Relaxed structures from a DFT study of As on N's site at the intrinsic stacking fault on (111) in GaN (F-43m)

They can include metastable forms and reference structures, such as a clean host or a free molecule. Learned potentials proposed many of the starting structures, and made any amorphous part.

A guest at one site (AsGa96N95), relaxed in r2SCAN:
192
Lattice="9.543 -5.5097 0 0 11.0193 0 0 0 20.7713" pbc="T T T"
Ga 6.362 0 0.006
Ga 3.181 5.509 0.006
N 7.949 -2.755 1.938
N 4.759 -2.748 1.94
N 0 0 1.933
N 3.184 0.003 1.938
N 1.595 2.755 1.938
N 4.785 2.762 1.94
N 7.955 2.751 1.938
N 0.001 5.495 1.94
N 6.36 5.513 1.938
N 1.589 8.26 1.938
N 6.363 0 1.954
N 3.181 5.509 1.954
Ga 6.349 -3.666 2.57
Ga 1.594 -0.92 2.571
Ga 4.768 -0.915 2.596
Ga 7.952 -0.924 2.596
Ga 0.001 1.839 2.571
Ga 3.195 1.844 2.57
Ga 6.368 1.838 2.596
Ga 1.592 4.586 2.596
Ga 4.776 4.595 2.596
Ga 7.951 4.59 2.571
Ga 0.001 7.33 2.57
Ga 3.176 7.348 2.596
N 6.335 -3.657 4.507
N 1.593 -0.92 4.514
N 4.764 -0.913 4.545
N 7.952 -0.928 4.545
N 0.001 1.838 4.514
N 6.372 1.84 4.545
N 3.209 1.852 4.507
N 1.592 4.581 4.545
N 4.78 4.597 4.545
N 7.951 4.59 4.514
N 0.001 7.314 4.507
N 3.172 7.349 4.545
Ga 7.923 -4.574 5.113
Ga 1.621 0.935 5.113
Ga 0.001 9.148 5.113
Ga 3.173 -1.832 5.193
Ga 6.353 -1.835 5.187
Ga 4.778 0.925 5.187
Ga 7.956 0.909 5.187
Ga 0.001 3.663 5.193
Ga 3.191 3.675 5.187
Ga 6.371 3.677 5.193
Ga 1.588 6.418 5.187
Ga 4.766 6.435 5.187
N 7.907 -4.565 7.041
N 1.638 0.945 7.041
N 0.001 9.129 7.041
N 3.168 -1.829 7.148
N 6.351 -1.836 7.136
N 4.779 0.928 7.136
N 7.958 0.907 7.136
N 0.001 3.657 7.148
N 3.193 3.673 7.136
N 6.376 3.681 7.148
N 1.586 6.417 7.136
N 4.766 6.437 7.136
Ga 0.001 0 7.465
Ga 7.941 -2.761 7.785
Ga 4.76 -2.748 7.794
Ga 3.183 0.013 7.785
Ga 6.363 0 7.781
Ga 1.603 2.749 7.785
Ga 7.964 2.747 7.785
Ga 4.784 2.761 7.794
Ga 0.001 5.496 7.794
Ga 3.182 5.509 7.781
Ga 6.361 5.523 7.785
Ga 1.58 8.256 7.785
N 4.751 -2.743 9.746
N 7.897 -2.684 9.741
As 0.001 0 9.72
N 3.271 0.013 9.741
N 6.363 0 9.727
N 7.92 2.67 9.741
N 1.647 2.825 9.741
N 4.793 2.767 9.746
N 0.001 5.485 9.746
N 3.182 5.509 9.727
N 6.273 5.523 9.741
N 1.624 8.18 9.741
Ga 3.161 -1.825 10.394
Ga 6.317 -1.798 10.395
Ga 4.829 0.938 10.395
Ga 7.942 0.858 10.395
Ga 0.001 3.649 10.394
Ga 3.228 3.712 10.395
Ga 6.383 3.684 10.394
Ga 1.602 6.368 10.395
Ga 4.715 6.448 10.395
Ga 7.714 -4.454 10.495
Ga 1.831 1.056 10.495
Ga 0.001 8.906 10.495
N 3.174 -1.832 12.349
N 6.352 -1.829 12.348
N 4.785 0.923 12.348
N 7.951 0.904 12.348
N 0 3.663 12.349
N 3.192 3.681 12.348
N 6.37 3.677 12.349
N 1.593 6.414 12.348
N 4.759 6.433 12.348
N 7.904 -4.564 12.417
N 1.64 0.946 12.417
N 0.001 9.126 12.417
Ga 4.767 -2.752 12.993
Ga 7.943 -2.73 13.023
Ga 0.001 0 12.952
Ga 3.208 -0.005 13.023
Ga 6.362 0 13.004
Ga 7.936 2.733 13.023
Ga 1.601 2.78 13.023
Ga 4.777 2.757 12.993
Ga 0 5.503 12.993
Ga 3.181 5.509 13.004
Ga 6.336 5.505 13.023
Ga 1.608 8.243 13.023
N 4.773 -2.756 14.943
N 0 0 14.919
N 6.362 0 14.949
N 4.771 2.754 14.943
N 0 5.511 14.943
N 3.181 5.509 14.949
N 7.951 -2.744 14.961
N 3.192 -0.005 14.961
N 7.944 2.748 14.961
N 1.593 2.765 14.961
N 6.352 5.505 14.961
N 1.6 8.257 14.961
Ga 6.362 -3.673 15.593
Ga 1.588 -0.917 15.582
Ga 4.778 -0.924 15.599
Ga 7.954 -0.911 15.599
Ga 0 1.833 15.582
Ga 3.182 1.837 15.593
Ga 6.355 1.834 15.599
Ga 1.59 4.598 15.599
Ga 4.766 4.586 15.599
Ga 7.956 4.593 15.582
Ga 0 7.345 15.593
Ga 3.189 7.343 15.599
N 6.361 -3.673 17.539
N 1.589 -0.918 17.53
N 4.774 -0.92 17.542
N 7.953 -0.917 17.542
N 0 1.834 17.53
N 3.183 1.837 17.539
N 6.361 1.835 17.542
N 1.591 4.593 17.542
N 4.77 4.59 17.542
N 7.955 4.592 17.53
N 0 7.344 17.539
N 3.183 7.345 17.542
Ga 7.953 -4.592 18.176
Ga 3.179 -1.836 18.177
Ga 6.363 -1.837 18.185
Ga 1.591 0.918 18.176
Ga 4.772 0.917 18.185
Ga 7.953 0.918 18.185
Ga 0 3.67 18.177
Ga 3.181 3.673 18.185
Ga 6.365 3.674 18.177
Ga 1.591 6.428 18.185
Ga 4.772 6.427 18.185
Ga 0 9.183 18.176
N 7.952 -4.591 20.121
N 3.178 -1.835 20.121
N 6.36 -1.836 20.129
N 1.592 0.918 20.121
N 4.774 0.919 20.129
N 7.953 0.915 20.129
N 0 3.668 20.121
N 3.184 3.674 20.129
N 6.366 3.675 20.121
N 1.591 6.425 20.129
N 4.77 6.429 20.129
N 0 9.182 20.121
Ga 4.766 -2.752 20.768
Ga 7.952 -2.755 20.765
Ga 0 0 20.761
Ga 3.182 0.001 20.765
Ga 1.592 2.754 20.765
Ga 4.778 2.758 20.768
Ga 7.954 2.753 20.765
Ga 0 5.502 20.768
Ga 6.362 5.511 20.765
Ga 1.59 8.263 20.765

A guest at one site (AsGa96N95), relaxed in r2SCAN:
192
Lattice="9.543 -5.5097 0 0 11.0193 0 0 0 20.7713" pbc="T T T"
Ga 4.773 -2.756 0.003
Ga 7.957 -2.757 0.011
Ga 0.001 0 0.007
Ga 3.181 0 0.007
Ga 6.364 -0.001 0.003
Ga 1.591 2.755 0.007
Ga 4.768 2.753 0.011
Ga 7.952 2.754 0.003
Ga 0 5.511 0.003
Ga 3.182 5.511 0.003
Ga 6.361 5.509 0.003
Ga 1.591 8.269 0.011
N 4.771 -2.755 1.948
N 6.362 0.002 1.948
N 7.955 2.755 1.948
N 0 5.508 1.948
N 3.183 5.508 1.948
N 6.363 5.511 1.948
N 7.953 -2.755 1.955
N 0.001 0 1.952
N 3.182 0 1.952
N 1.591 2.755 1.952
N 4.772 2.755 1.955
N 1.591 8.265 1.955
Ga 6.36 -3.672 2.593
Ga 1.591 -0.918 2.594
Ga 4.773 -0.919 2.593
Ga 7.951 -0.917 2.593
Ga 0.001 1.836 2.594
Ga 3.181 1.836 2.594
Ga 6.365 1.838 2.593
Ga 1.591 4.592 2.593
Ga 4.775 4.593 2.593
Ga 7.952 4.591 2.593
Ga 0.001 7.343 2.593
Ga 3.182 7.343 2.593
N 6.356 -3.669 4.537
N 4.772 -0.918 4.539
N 7.946 -0.915 4.537
N -0.001 1.837 4.539
N 3.183 1.837 4.539
N 6.369 1.841 4.537
N 1.591 4.591 4.539
N 4.779 4.595 4.537
N 7.954 4.592 4.539
N 0.001 7.339 4.537
N 3.181 7.339 4.537
N 1.591 10.099 4.539
Ga 7.945 -4.587 5.173
Ga 6.361 -1.835 5.189
Ga 9.536 -1.832 5.173
Ga 1.591 0.918 5.178
Ga 4.78 0.923 5.173
Ga 7.953 0.918 5.188
Ga 3.19 3.678 5.173
Ga 6.365 3.674 5.189
Ga 1.591 6.426 5.189
Ga 4.772 6.428 5.188
Ga 0.001 9.173 5.173
Ga 3.182 9.173 5.173
N 6.364 -1.837 7.138
N 9.528 -1.825 7.114
N 1.591 0.918 7.129
N 4.79 0.926 7.114
N 7.953 0.918 7.135
N 3.197 3.685 7.114
N 6.362 3.673 7.138
N 9.541 3.654 7.114
N 1.591 6.429 7.138
N 4.772 6.428 7.135
N 7.935 6.436 7.114
N 3.184 9.164 7.114
Ga 3.213 -0.018 7.72
Ga 1.591 2.791 7.72
Ga 9.513 5.492 7.72
Ga 4.776 -2.758 7.785
Ga 7.955 -2.756 7.786
Ga 6.367 -0.002 7.785
Ga 4.77 2.754 7.786
Ga 7.95 2.752 7.785
Ga 0 5.514 7.785
Ga 3.182 5.514 7.785
Ga 6.358 5.508 7.785
Ga 1.591 8.267 7.786
N 3.228 -0.027 9.645
N 1.591 2.809 9.645
N 9.497 5.483 9.645
N 4.781 -2.758 9.731
N 7.966 -2.762 9.74
N 6.369 -0.006 9.731
N 4.759 2.747 9.741
N 7.944 2.752 9.731
N 0.003 5.519 9.731
N 3.179 5.519 9.731
N 6.356 5.503 9.731
N 1.591 8.279 9.74
Ga 1.591 0.918 10.069
Ga 3.194 -1.831 10.381
Ga 6.372 -1.842 10.382
Ga 4.773 0.905 10.381
Ga 7.953 0.918 10.378
Ga 0.011 3.681 10.381
Ga 3.17 3.681 10.381
Ga 6.353 3.667 10.382
Ga 9.531 3.679 10.381
Ga 1.591 6.439 10.382
Ga 4.772 6.428 10.378
Ga 7.952 6.414 10.381
N 6.384 -1.849 12.333
N 9.512 -1.752 12.336
As 1.59 0.918 12.331
N 4.861 0.902 12.337
N 7.953 0.918 12.325
N 9.485 3.603 12.337
N 6.34 3.66 12.333
N 3.212 3.758 12.337
N 4.772 6.428 12.325
N 7.863 6.412 12.337
N 1.591 6.453 12.333
N 3.239 9.113 12.337
Ga 7.973 -2.767 12.977
Ga 6.419 -0.025 12.987
Ga 9.537 0.061 12.987
Ga 4.752 2.743 12.977
Ga 7.903 2.718 12.987
Ga 6.306 5.484 12.987
Ga 3.188 5.571 12.987
Ga 4.822 8.228 12.987
Ga 1.591 8.287 12.977
Ga 3.421 -0.139 13.098
Ga 1.591 3.032 13.098
Ga 9.303 5.371 13.098
N 4.792 -2.762 14.942
N 7.963 -2.761 14.93
N 6.378 -0.014 14.942
N 4.761 2.748 14.93
N 7.933 2.748 14.942
N 0.004 5.53 14.942
N 3.177 5.53 14.942
N 6.346 5.496 14.942
N 1.591 8.277 14.93
N 3.233 -0.03 15.024
N 1.591 2.815 15.024
N 9.491 5.479 15.024
Ga 1.591 -0.918 15.597
Ga 4.817 -0.945 15.641
Ga 7.971 -0.924 15.586
Ga 0 1.836 15.597
Ga 3.181 1.836 15.597
Ga 6.349 1.823 15.586
Ga 9.539 1.854 15.586
Ga 1.591 4.644 15.641
Ga 4.754 4.586 15.586
Ga 7.907 4.565 15.641
Ga 6.376 7.333 15.586
Ga 3.186 7.364 15.586
N 1.591 -0.919 17.547
N 7.961 -0.921 17.535
N 0 1.837 17.547
N 3.182 1.837 17.547
N 6.356 1.831 17.535
N 4.764 4.588 17.535
N 6.369 7.341 17.535
N -0.001 7.354 17.535
N 3.183 7.354 17.535
N 4.791 -0.929 17.573
N 1.591 4.613 17.573
N 7.934 4.58 17.573
Ga 3.183 -1.834 18.191
Ga 6.38 -1.847 18.196
Ga 1.591 0.918 18.188
Ga 4.77 0.915 18.191
Ga 7.953 0.918 18.176
Ga 0.004 3.673 18.191
Ga 3.178 3.673 18.191
Ga 6.345 3.663 18.196
Ga 9.542 3.676 18.191
Ga 1.591 6.448 18.196
Ga 4.772 6.428 18.176
Ga 7.954 6.425 18.191
N 7.953 -4.592 20.136
N 3.182 -1.836 20.136
N 6.369 -1.84 20.139
N 1.591 0.918 20.135
N 4.772 0.918 20.136
N 7.953 0.918 20.125
N 0.001 3.673 20.136
N 3.181 3.673 20.136
N 6.356 3.669 20.139
N 1.591 6.436 20.139
N 4.772 6.428 20.125
N 0 9.183 20.136

A guest at one site (AsGa96N95), relaxed in r2SCAN:
192
Lattice="9.543 -5.5097 0 0 11.0193 0 0 0 20.7713" pbc="T T T"
Ga 4.767 -2.753 -0.002
Ga 6.359 0.004 -0.002
Ga 7.958 2.757 -0.002
Ga -0.001 5.505 -0.002
Ga 3.182 5.505 -0.002
Ga 6.366 5.513 -0.002
N 7.926 -2.739 1.912
N 3.183 -0.001 1.922
N 6.356 0.006 1.946
N 9.542 -0.008 1.946
N 1.591 2.757 1.922
N 4.799 2.771 1.912
N 7.96 2.758 1.946
N 3.183 5.502 1.946
N 6.368 5.515 1.946
N 9.541 5.509 1.922
N 1.591 8.234 1.912
N 4.764 8.267 1.946
Ga 9.513 -3.655 2.522
Ga 3.212 1.855 2.522
Ga 1.591 10.066 2.522
Ga 6.357 -3.667 2.591
Ga 4.767 -0.915 2.594
Ga 7.945 -0.916 2.591
Ga 6.368 1.843 2.591
Ga 1.591 4.586 2.594
Ga 4.78 4.594 2.591
Ga 7.957 4.594 2.594
Ga 0.003 7.339 2.591
Ga 3.179 7.339 2.591
N 6.358 -3.668 4.539
N 9.495 -3.645 4.453
N 4.768 -0.916 4.547
N 7.946 -0.917 4.539
N 6.366 1.842 4.539
N 3.23 1.865 4.453
N 1.591 4.588 4.547
N 4.778 4.593 4.539
N 7.956 4.593 4.547
N 0.003 7.34 4.539
N 3.179 7.34 4.539
N 1.591 10.045 4.453
Ga 1.591 0.919 4.867
Ga 7.949 -4.59 5.189
Ga 6.361 -1.836 5.196
Ga 9.54 -1.834 5.189
Ga 4.775 0.92 5.189
Ga 7.953 0.919 5.183
Ga 3.184 3.676 5.189
Ga 6.363 3.674 5.196
Ga 1.591 6.427 5.196
Ga 4.772 6.428 5.183
Ga 0 9.179 5.189
Ga 3.182 9.179 5.189
N 6.376 -1.845 7.15
N 9.501 -1.756 7.146
As 1.591 0.919 7.118
N 4.862 0.915 7.146
N 7.953 0.918 7.13
N 9.495 3.597 7.146
N 6.348 3.665 7.15
N 3.224 3.753 7.146
N 1.591 6.445 7.15
N 4.772 6.428 7.13
N 7.862 6.425 7.146
N 3.229 9.106 7.146
Ga 7.964 -2.761 7.807
Ga 6.417 -0.016 7.801
Ga 9.53 0.056 7.801
Ga 4.76 2.748 7.807
Ga 7.911 2.716 7.801
Ga 6.307 5.493 7.801
Ga 3.194 5.566 7.801
Ga 4.814 8.225 7.801
Ga 1.591 8.278 7.807
Ga 3.422 -0.139 7.89
Ga 1.591 3.033 7.89
Ga 9.303 5.371 7.89
N 7.957 -2.757 9.758
N 3.23 -0.028 9.816
N 6.374 -0.004 9.753
N 9.541 0.012 9.753
N 7.943 2.747 9.753
N 1.591 2.812 9.816
N 4.767 2.752 9.758
N 3.183 5.522 9.753
N 6.351 5.505 9.753
N 9.494 5.482 9.816
N 1.591 8.27 9.758
N 4.781 8.257 9.753
Ga 6.365 -1.838 10.403
Ga 9.526 -1.817 10.429
Ga 1.591 0.919 10.351
Ga 4.797 0.924 10.429
Ga 7.953 0.919 10.41
Ga 9.535 3.649 10.429
Ga 3.199 3.692 10.429
Ga 6.36 3.672 10.403
Ga 1.591 6.431 10.403
Ga 4.772 6.428 10.41
Ga 7.927 6.434 10.429
Ga 3.189 9.158 10.429
N 1.591 0.919 12.318
N 7.943 -4.585 12.366
N 6.36 -1.835 12.35
N 9.534 -1.831 12.366
N 4.781 0.924 12.366
N 7.953 0.919 12.354
N 3.191 3.679 12.366
N 6.365 3.675 12.35
N 1.591 6.425 12.35
N 4.772 6.428 12.354
N 0.001 9.172 12.366
N 3.181 9.172 12.366
Ga 4.775 -2.757 13
Ga 7.947 -2.751 13.005
Ga 0.004 0.002 12.978
Ga 3.178 0.002 12.978
Ga 6.366 -0.001 13
Ga 1.591 2.751 12.978
Ga 4.778 2.759 13.005
Ga 7.95 2.753 13
Ga 0 5.513 13
Ga 3.182 5.513 13
Ga 6.359 5.509 13
Ga 1.591 8.257 13.005
N 4.773 -2.756 14.944
N 7.95 -2.753 14.948
N 0.003 0.001 14.928
N 3.179 0.001 14.928
N 6.364 0 14.944
N 1.591 2.753 14.928
N 4.775 2.757 14.948
N 7.952 2.754 14.944
N 0 5.511 14.944
N 3.182 5.511 14.944
N 6.361 5.51 14.944
N 1.591 8.261 14.948
Ga 6.361 -3.673 15.589
Ga 1.591 -0.917 15.577
Ga 4.769 -0.916 15.578
Ga 7.953 -0.917 15.589
Ga 0.002 1.836 15.577
Ga 3.18 1.836 15.577
Ga 6.364 1.837 15.589
Ga 1.591 4.588 15.578
Ga 4.772 4.593 15.589
Ga 7.956 4.594 15.578
Ga 0 7.346 15.589
Ga 3.182 7.346 15.589
N 6.36 -3.672 17.533
N 1.591 -0.918 17.523
N 4.768 -0.916 17.523
N 7.951 -0.916 17.533
N 0 1.837 17.523
N 3.182 1.837 17.523
N 6.365 1.838 17.533
N 1.591 4.587 17.523
N 4.774 4.593 17.533
N 7.957 4.594 17.523
N 0 7.344 17.533
N 3.182 7.344 17.533
Ga 7.953 -4.59 18.168
Ga 3.181 -1.837 18.168
Ga 6.356 -1.833 18.17
Ga 1.591 0.919 18.165
Ga 4.772 0.92 18.168
Ga 7.953 0.919 18.181
Ga -0.001 3.673 18.168
Ga 3.183 3.673 18.168
Ga 6.369 3.677 18.17
Ga 1.591 6.421 18.17
Ga 4.772 6.428 18.181
Ga 0.001 9.182 18.168
N 7.951 -4.588 20.113
N 6.35 -1.829 20.114
N 9.54 -1.836 20.113
N 1.591 0.919 20.11
N 4.774 0.922 20.113
N 7.953 0.919 20.128
N 3.185 3.673 20.113
N 6.375 3.68 20.114
N 1.591 6.414 20.114
N 4.772 6.428 20.128
N 0.002 9.18 20.113
N 3.179 9.18 20.113
Ga 7.94 -2.747 20.745
Ga 3.184 -0.001 20.748
Ga 1.591 2.758 20.748
Ga 4.785 2.762 20.745
Ga 9.541 5.509 20.748
Ga 1.591 8.25 20.745

A guest at one site (AsGa96N95), relaxed in r2SCAN:
192
Lattice="9.543 -5.5097 0 0 11.0193 0 0 0 20.7713" pbc="T T T"
Ga 4.789 -2.765 0.022
Ga 7.957 -2.755 0.017
Ga 0.001 0 0.013
Ga 3.18 -0.003 0.017
Ga 6.363 0 0.003
Ga 4.756 2.745 0.022
Ga 1.588 2.754 0.017
Ga 7.952 2.758 0.017
Ga 0.001 5.529 0.022
Ga 3.182 5.51 0.003
Ga 6.365 5.507 0.017
Ga 1.593 8.268 0.017
N 4.779 -2.759 1.965
N 7.954 -2.755 1.962
N 0.001 0 1.96
N 3.181 0 1.962
N 6.363 0 1.95
N 1.591 2.754 1.962
N 4.766 2.751 1.965
N 7.953 2.755 1.962
N 0.001 5.517 1.965
N 3.182 5.51 1.95
N 6.363 5.509 1.962
N 1.591 8.265 1.962
Ga 6.367 -3.676 2.609
Ga 1.591 -0.918 2.605
Ga 4.774 -0.919 2.599
Ga 7.953 -0.917 2.599
Ga 0.001 1.836 2.605
Ga 3.178 1.834 2.609
Ga 6.362 1.835 2.599
Ga 1.592 4.593 2.599
Ga 4.771 4.591 2.599
Ga 7.954 4.592 2.605
Ga 3.183 7.345 2.599
Ga 0.001 7.351 2.609
N 4.773 -0.917 4.545
N 7.952 -0.918 4.545
N 6.364 1.835 4.545
N 1.593 4.591 4.545
N 4.772 4.593 4.545
N 3.181 7.345 4.545
N 6.364 -3.674 4.553
N 1.591 -0.918 4.551
N 0.001 1.836 4.551
N 3.181 1.836 4.553
N 7.954 4.592 4.551
N 0.001 7.347 4.553
Ga 7.954 -4.592 5.195
Ga 3.184 -1.838 5.186
Ga 6.361 -1.835 5.191
Ga 1.591 0.918 5.195
Ga 4.774 0.919 5.191
Ga 7.953 0.916 5.191
Ga 0.001 3.676 5.186
Ga 3.183 3.674 5.191
Ga 6.361 3.672 5.186
Ga 1.592 6.426 5.191
Ga 4.77 6.428 5.191
Ga 0.001 9.183 5.195
N 7.952 -4.59 7.142
N 3.186 -1.839 7.129
N 6.359 -1.834 7.135
N 1.593 0.919 7.142
N 4.777 0.92 7.135
N 7.953 0.914 7.135
N 0.001 3.678 7.129
N 3.185 3.676 7.135
N 6.358 3.67 7.129
N 1.592 6.423 7.135
N 4.768 6.43 7.135
N 0.001 9.181 7.142
Ga 4.774 -2.756 7.787
Ga 7.953 -2.745 7.772
Ga 0.001 0 7.783
Ga 3.19 -0.005 7.772
Ga 6.363 0 7.788
Ga 7.945 2.75 7.772
Ga 1.592 2.764 7.772
Ga 4.771 2.754 7.787
Ga 0.001 5.511 7.787
Ga 3.182 5.51 7.788
Ga 6.354 5.505 7.772
Ga 1.6 8.259 7.772
N 4.774 -2.756 9.733
N 7.952 -2.736 9.712
N 0.001 0 9.735
N 3.199 -0.009 9.712
N 6.363 0 9.733
N 7.937 2.744 9.712
N 1.592 2.774 9.712
N 4.77 2.753 9.733
N 0.001 5.512 9.733
N 3.182 5.509 9.733
N 6.346 5.501 9.712
N 1.607 8.254 9.712
Ga 7.921 -4.573 10.319
Ga 1.624 0.937 10.319
Ga 0.001 9.145 10.319
Ga 3.183 -1.838 10.378
Ga 6.361 -1.834 10.38
Ga 4.775 0.918 10.381
Ga 7.952 0.915 10.38
Ga 0.001 3.675 10.377
Ga 3.183 3.676 10.38
Ga 6.361 3.672 10.378
Ga 1.593 6.425 10.381
Ga 4.769 6.428 10.38
N 7.903 -4.563 12.249
N 1.641 0.947 12.249
N 0.001 9.125 12.249
N 3.181 -1.836 12.329
N 6.36 -1.834 12.327
N 4.776 0.919 12.327
N 7.952 0.914 12.327
N 0.001 3.672 12.329
N 3.184 3.675 12.327
N 6.364 3.673 12.329
N 1.592 6.424 12.327
N 4.768 6.429 12.327
Ga 0.001 0 12.659
Ga 4.774 -2.756 12.976
Ga 7.953 -2.751 12.976
Ga 3.185 -0.002 12.976
Ga 6.363 0 12.971
Ga 1.592 2.758 12.976
Ga 4.77 2.754 12.976
Ga 7.95 2.752 12.976
Ga 0.001 5.511 12.976
Ga 3.182 5.509 12.971
Ga 6.359 5.508 12.976
Ga 1.594 8.262 12.976
N 4.789 -2.765 14.928
N 7.915 -2.673 14.933
As 0.001 0 14.918
N 3.272 -0.008 14.933
N 6.363 0 14.92
N 4.755 2.745 14.928
N 7.901 2.68 14.933
N 1.63 2.837 14.933
N 0.001 5.529 14.928
N 3.182 5.509 14.92
N 6.272 5.502 14.933
N 1.643 8.19 14.933
Ga 6.376 -3.681 15.581
Ga 4.827 -0.94 15.585
Ga 7.944 -0.86 15.585
Ga 3.169 1.829 15.581
Ga 6.316 1.799 15.585
Ga 4.717 4.569 15.585
Ga 1.6 4.65 15.585
Ga 3.228 7.309 15.585
Ga 0.001 7.361 15.581
Ga 1.831 -1.057 15.685
Ga 0.001 2.114 15.685
Ga 7.713 4.452 15.685
N 6.372 -3.678 17.532
N 4.788 -0.931 17.54
N 7.957 -0.899 17.54
N 3.173 1.831 17.532
N 6.344 1.829 17.54
N 1.588 4.611 17.54
N 4.757 4.578 17.54
N 3.201 7.339 17.54
N 0.001 7.356 17.532
N 1.643 -0.948 17.614
N 0.001 1.896 17.614
N 7.901 4.561 17.614
Ga 7.954 -4.592 18.19
Ga 3.225 -1.862 18.236
Ga 6.38 -1.841 18.185
Ga 1.59 0.917 18.19
Ga 4.76 0.905 18.185
Ga 7.949 0.935 18.185
Ga 6.319 3.648 18.236
Ga 0.001 3.723 18.236
Ga 3.165 3.669 18.185
Ga 1.596 6.445 18.185
Ga 4.785 6.415 18.185
Ga 0.001 9.184 18.19
N 7.953 -4.592 20.142
N 6.37 -1.84 20.133
N 1.591 0.918 20.142
N 4.766 0.913 20.134
N 7.952 0.926 20.133
N 3.174 3.67 20.133
N 1.593 6.436 20.134
N 4.779 6.423 20.133
N 0.001 9.183 20.142
N 3.2 -1.847 20.169
N 0.001 3.694 20.169
N 6.345 3.662 20.169
